Relaxed structures: Fm-3m Au(100) on I41/a BaWO4(001)

4 cells of Au(100) on 1 of BaWO4(001), with [01-1] along [100]; the film is strained by −3.5% and −3.5% in the plane and +5.3% along its normal. The learned potential PET-MAD placed the film on the substrate, for up to three pairs of terminations. DFT then relaxed up to 6 Å on each side of the interface, with the rest of the substrate held and the rest of the film rigid, and the same atoms of each slab alone.

The strained slab of Fm-3m Au(100) alone (Au24), relaxed in r2SCAN+rVV10:
24
Lattice="5.609 0 0 0 5.609 0 0 0 24" pbc="T T F"
Au 1.414 1.383 6.648
Au 4.218 1.383 6.648
Au 1.414 4.187 6.648
Au 4.218 4.187 6.648
Au 0.011 2.785 8.782
Au 2.815 2.785 8.782
Au 0.011 5.589 8.782
Au 2.815 5.589 8.782
Au 1.412 1.383 10.933
Au 4.217 1.383 10.933
Au 1.412 4.187 10.933
Au 4.217 4.187 10.933
Au 0.01 2.785 13.081
Au 2.814 2.785 13.081
Au 0.01 5.589 13.081
Au 2.814 5.589 13.081
Au 1.408 1.375 15.261
Au 4.213 1.375 15.261
Au 1.408 4.18 15.261
Au 4.213 4.18 15.261
Au 0.008 2.779 17.442
Au 2.813 2.779 17.442
Au 0.008 5.583 17.442
Au 2.813 5.583 17.442
